Relaxed crystal structures

Ho2CuGe4O12 (P-1), relaxed in r2SCAN:
{"group": "P-1", "cell": {"a": 4.922, "b": 7.167, "c": 7.872, "alpha": 66.53, "beta": 87.26, "gamma": 77.42}, "sites": [["Ho", "2i", 0.0471, 0.7687, 0.453], ["Cu", "1a", 0, 0, 0], ["Ge", "2i", 0.4199, 0.3824, 0.7941], ["Ge", "2i", 0.4612, 0.1654, 0.224], ["O", "2i", 0.2171, 0.4229, 0.6043], ["O", "2i", 0.2268, 0.065, 0.3896], ["O", "2i", 0.2478, 0.0093, 0.7969], ["O", "2i", 0.2526, 0.7736, 0.1931], ["O", "2i", 0.2669, 0.304, 0.0104], ["O", "2i", 0.4111, 0.6566, 0.7126]]}

Li2MnGeO4 (Pc), relaxed in r2SCAN:
{"group": "Pn", "cell": {"a": 6.363, "b": 5.552, "c": 5.074, "beta": 90.16}, "sites": [["Li", "2a", 0.75, 0.3229, 0.995], ["Li", "2a", 0.4981, 0.8417, 0.9946], ["Mn", "2a", 0.2444, 0.3397, 0.9934], ["Ge", "2a", -0.0015, 0.8349, -0.0001], ["O", "2a", 0.2269, 0.6898, 0.8825], ["O", "2a", 0.7717, 0.675, 0.8977], ["O", "2a", -0.0066, 0.1332, 0.884], ["O", "2a", 0.5026, 0.1704, 0.8473]]}

SrGeIrO6 (P312), relaxed in HSE06:
{"group": "P312", "cell": {"a": 5.07, "c": 5.41}, "sites": [["Sr", "1a", 0, 0, 0], ["Ge", "1d", "1/3", "2/3", 0.5], ["Ir", "1f", "2/3", "1/3", 0.5], ["O", "6l", 0.3758, -0.0025, 0.3062]]}

Li6Ge3IrO12 (P1), relaxed in r2SCAN:
{"group": "P1", "cell": {"a": 5.012, "b": 5.003, "c": 10.04, "alpha": 98.76, "beta": 98.04, "gamma": 120.92}, "sites": [["Ir", "1a", 0.833, 0.167, 0], ["Ge", "1a", 0.1658, 0.8409, 0.0035], ["Ge", "1a", 0.8076, 0.1456, 0.5041], ["Ge", "1a", 0.1383, 0.8158, 0.5041], ["Li", "1a", 0.4832, 0.4906, 0.5083], ["Li", "1a", 0.007, 0.0105, 0.2682], ["Li", "1a", 0.3353, 0.6552, 0.2636], ["Li", "1a", 0.6511, 0.3392, 0.2641], ["Li", "1a", 0.3019, 0.6242, 0.7385], ["Li", "1a", 0.6125, 0.3165, 0.7408], ["O", "1a", 0.2023, 0.2018, 0.1179], ["O", "1a", 0.9436, 0.5745, 0.1169], ["O", "1a", 0.561, 0.9442, 0.1166], ["O", "1a", 0.7955, 0.7938, 0.895], ["O", "1a", 0.0615, 0.4449, 0.8905], ["O", "1a", 0.4313, 0.0584, 0.8898], ["O", "1a", 0.1841, 0.1937, 0.6061], ["O", "1a", 0.9002, 0.5388, 0.6095], ["O", "1a", 0.5293, 0.9095, 0.6097], ["O", "1a", 0.7625, 0.7685, 0.3901], ["O", "1a", 0.0396, 0.4099, 0.3875], ["O", "1a", 0.4042, 0.046, 0.3879]]}

Li10Ge5IrO18 (P1), relaxed in r2SCAN:
{"group": "P1", "cell": {"a": 4.984, "b": 4.979, "c": 15.079, "alpha": 99.03, "beta": 98.43, "gamma": 120.51}, "sites": [["Ir", "1a", 0.833, 0.167, 0], ["Ge", "1a", 0.1677, 0.8403, 0.0033], ["Ge", "1a", 0.8099, 0.1508, 0.336], ["Ge", "1a", 0.1446, 0.8167, 0.336], ["Ge", "1a", 0.7856, 0.1289, 0.6681], ["Ge", "1a", 0.1161, 0.799, 0.6681], ["Li", "1a", 0.0002, 0.0038, 0.1759], ["Li", "1a", 0.3407, 0.6567, 0.1739], ["Li", "1a", 0.6537, 0.3437, 0.1742], ["Li", "1a", 0.4816, 0.488, 0.34], ["Li", "1a", 0.9776, 0.9875, 0.5071], ["Li", "1a", 0.298, 0.6322, 0.5063], ["Li", "1a", 0.6226, 0.3078, 0.5065], ["Li", "1a", 0.4581, 0.4709, 0.6689], ["Li", "1a", 0.285, 0.6117, 0.8221], ["Li", "1a", 0.5949, 0.3048, 0.8236], ["O", "1a", 0.2069, 0.205, 0.0799], ["O", "1a", 0.9467, 0.5784, 0.0793], ["O", "1a", 0.5657, 0.9458, 0.0791], ["O", "1a", 0.7943, 0.7915, 0.9307], ["O", "1a", 0.0626, 0.4423, 0.9279], ["O", "1a", 0.4287, 0.058, 0.9274], ["O", "1a", 0.7675, 0.7725, 0.2599], ["O", "1a", 0.0451, 0.4112, 0.2603], ["O", "1a", 0.4066, 0.0505, 0.2605], ["O", "1a", 0.1808, 0.189, 0.4082], ["O", "1a", 0.9061, 0.5511, 0.4073], ["O", "1a", 0.5429, 0.9136, 0.4073], ["O", "1a", 0.7405, 0.7519, 0.5927], ["O", "1a", 0.0178, 0.393, 0.5914], ["O", "1a", 0.3816, 0.0294, 0.5914], ["O", "1a", 0.1662, 0.1808, 0.7374], ["O", "1a", 0.8806, 0.5254, 0.7395], ["O", "1a", 0.511, 0.8953, 0.7396]]}

Li10Ge5IrO18 (C2), relaxed in r2SCAN:
{"group": "C2", "cell": {"a": 4.934, "b": 8.712, "c": 15.115, "beta": 107.12}, "sites": [["Ir", "2a", 0, 0.167, 0], ["Ge", "2a", 0, 0.8376, 0], ["Li", "2a", 0, 0.5041, 0], ["Ge", "4c", 0.0149, 0.1721, 0.3351], ["Ge", "4c", 0.0146, 0.8425, 0.335], ["Li", "4c", 0.0099, 0.5073, 0.3367], ["Li", "4c", 0.023, 0.3516, 0.183], ["Li", "4c", 0.0267, 0.6637, 0.1839], ["Li", "2b", 0, 0.0073, 0.5], ["Li", "2b", 0, 0.3444, 0.5], ["Li", "2b", 0, 0.6702, 0.5], ["O", "4c", 0.2191, 0.9978, 0.0695], ["O", "4c", 0.2463, 0.3206, 0.0734], ["O", "4c", 0.2375, 0.6869, 0.0729], ["O", "4c", 0.7989, 0.0073, 0.2649], ["O", "4c", 0.7699, 0.3218, 0.2629], ["O", "4c", 0.7696, 0.6929, 0.2627], ["O", "4c", 0.2212, 0.0073, 0.4082], ["O", "4c", 0.2623, 0.325, 0.4094], ["O", "4c", 0.2622, 0.6896, 0.4094]]}

Li10Ge5IrO18 (P1), relaxed in r2SCAN:
{"group": "P1", "cell": {"a": 4.989, "b": 4.979, "c": 14.588, "alpha": 99.46, "beta": 88.73, "gamma": 120.58}, "sites": [["Ir", "1a", 0.833, 0.167, 0], ["Ge", "1a", 0.1656, 0.8396, 0.0034], ["Ge", "1a", 0.5821, 0.0356, 0.3361], ["Ge", "1a", 0.9169, 0.704, 0.3361], ["Ge", "1a", 0.01, 0.2403, 0.668], ["Ge", "1a", 0.3405, 0.9119, 0.668], ["Li", "1a", 0.879, 0.9416, 0.1754], ["Li", "1a", 0.2224, 0.5972, 0.1739], ["Li", "1a", 0.5341, 0.2839, 0.1746], ["Li", "1a", 0.2491, 0.3717, 0.3399], ["Li", "1a", 0.9567, 0.4726, 0.5066], ["Li", "1a", 0.313, 0.1571, 0.5066], ["Li", "1a", 0.6264, 0.7958, 0.5063], ["Li", "1a", 0.6826, 0.583, 0.6688], ["Li", "1a", 0.4049, 0.6713, 0.8219], ["Li", "1a", 0.7136, 0.3644, 0.8235], ["O", "1a", 0.1523, 0.1779, 0.08], ["O", "1a", 0.8931, 0.5517, 0.0793], ["O", "1a", 0.5119, 0.9191, 0.0791], ["O", "1a", 0.8415, 0.8152, 0.9307], ["O", "1a", 0.1116, 0.4671, 0.928], ["O", "1a", 0.4783, 0.0831, 0.9275], ["O", "1a", 0.5893, 0.6817, 0.2596], ["O", "1a", 0.8671, 0.3239, 0.2608], ["O", "1a", 0.2311, 0.9627, 0.2606], ["O", "1a", 0.9027, 0.0489, 0.4067], ["O", "1a", 0.6304, 0.4139, 0.409], ["O", "1a", 0.2662, 0.776, 0.4075], ["O", "1a", 0.0162, 0.8901, 0.5937], ["O", "1a", 0.2933, 0.5299, 0.5902], ["O", "1a", 0.6576, 0.1671, 0.5914], ["O", "1a", 0.3446, 0.2709, 0.7376], ["O", "1a", 0.0572, 0.6128, 0.7392], ["O", "1a", 0.6861, 0.9829, 0.7395]]}

CaGeIrO6 (P312), relaxed in r2SCAN:
{"group": "P312", "cell": {"a": 5.053, "c": 5.02}, "sites": [["Ca", "1a", 0, 0, 0], ["Ge", "1d", "1/3", "2/3", 0.5], ["Ir", "1f", "2/3", "1/3", 0.5], ["O", "6l", 0.0045, 0.3711, 0.2923]]}

Li7Ge3OsO12 (C2), relaxed in r2SCAN:
{"group": "C2", "cell": {"a": 5.008, "b": 8.635, "c": 10.107, "beta": 109.78}, "sites": [["Os", "2a", 0, 0.167, 0], ["Ge", "2a", 0, 0.8326, 0], ["Ge", "2b", 0, 0.1665, 0.5], ["Ge", "2b", 0, 0.8301, 0.5], ["Li", "2b", 0, 0.4988, 0.5], ["Li", "4c", -0.0048, -0.004, 0.2506], ["Li", "4c", 0.0053, 0.3432, 0.2505], ["Li", "4c", 0.0127, 0.6553, 0.2483], ["O", "4c", 0.21, 0.9951, 0.1173], ["O", "4c", 0.2707, 0.3169, 0.1159], ["O", "4c", 0.2575, 0.6862, 0.1156], ["O", "4c", 0.2122, -0.0015, 0.6122], ["O", "4c", 0.2574, 0.3175, 0.6102], ["O", "4c", 0.258, 0.6797, 0.6107]]}

Li10Ge5IrO18 (C2), relaxed in r2SCAN:
{"group": "C2", "cell": {"a": 4.985, "b": 25.737, "c": 5.082, "beta": 109.9}, "sites": [["Ir", "2a", 0, 0.0556, 0], ["Ge", "2a", 0, 0.2795, 0], ["Ge", "2a", 0, 0.3914, 0], ["Ge", "2a", 0, 0.6136, 0], ["Ge", "2a", 0, 0.7248, 0], ["Ge", "2a", 0, 0.9418, 0], ["Li", "2a", 0, 0.1705, 0], ["Li", "2a", 0, 0.8341, 0], ["Li", "2b", 0, 0.9988, 0.5], ["Li", "2b", 0, 0.1163, 0.5], ["Li", "2b", 0, 0.2233, 0.5], ["Li", "2b", 0, 0.3372, 0.5], ["Li", "2b", 0, 0.4534, 0.5], ["Li", "2b", 0, 0.6692, 0.5], ["Li", "2b", 0, 0.7819, 0.5], ["Li", "2b", 0, 0.8871, 0.5], ["O", "4c", 0.2019, -0.0004, 0.2271], ["O", "4c", 0.2144, 0.3339, 0.2235], ["O", "4c", 0.2139, 0.6684, 0.225], ["O", "4c", 0.2541, 0.1101, 0.2163], ["O", "4c", 0.2681, 0.4385, 0.2243], ["O", "4c", 0.2571, 0.7743, 0.2213], ["O", "4c", 0.2573, 0.228, 0.2201], ["O", "4c", 0.2602, 0.5638, 0.2236], ["O", "4c", 0.2625, 0.8938, 0.2245]]}

Li10Ge5IrO18 (P2/c), relaxed in r2SCAN:
{"group": "P2/a", "cell": {"a": 4.982, "b": 25.908, "c": 5.072, "beta": 109.96}, "sites": [["Ir", "2e", 0.25, 0.9667, 0], ["Ge", "2e", 0.25, 0.1971, 0], ["Ge", "2e", 0.25, 0.3083, 0], ["Ge", "2e", 0.25, 0.527, 0], ["Ge", "2e", 0.25, 0.6373, 0], ["Ge", "2e", 0.25, 0.8533, 0], ["Li", "2e", 0.25, 0.4177, 0], ["Li", "2e", 0.25, 0.7456, 0], ["Li", "2f", 0.25, 0.9048, 0.5], ["Li", "2f", 0.25, 0.1375, 0.5], ["Li", "2f", 0.25, 0.253, 0.5], ["Li", "2f", 0.25, 0.3649, 0.5], ["Li", "2f", 0.25, 0.4705, 0.5], ["Li", "2f", 0.25, 0.5822, 0.5], ["Li", "2f", 0.25, 0.6935, 0.5], ["Li", "2f", 0.25, 0.7976, 0.5], ["O", "4g", 0.445, 0.9111, 0.2299], ["O", "4g", 0.4646, 0.2533, 0.2235], ["O", "4g", 0.4641, 0.5822, 0.225], ["O", "4g", 0.5178, 0.0218, 0.2125], ["O", "4g", 0.5073, 0.3585, 0.2208], ["O", "4g", 0.5073, 0.6875, 0.2215], ["O", "4g", 0.516, 0.1496, 0.2249], ["O", "4g", 0.5075, 0.477, 0.2211], ["O", "4g", 0.5121, 0.8061, 0.2251]]}
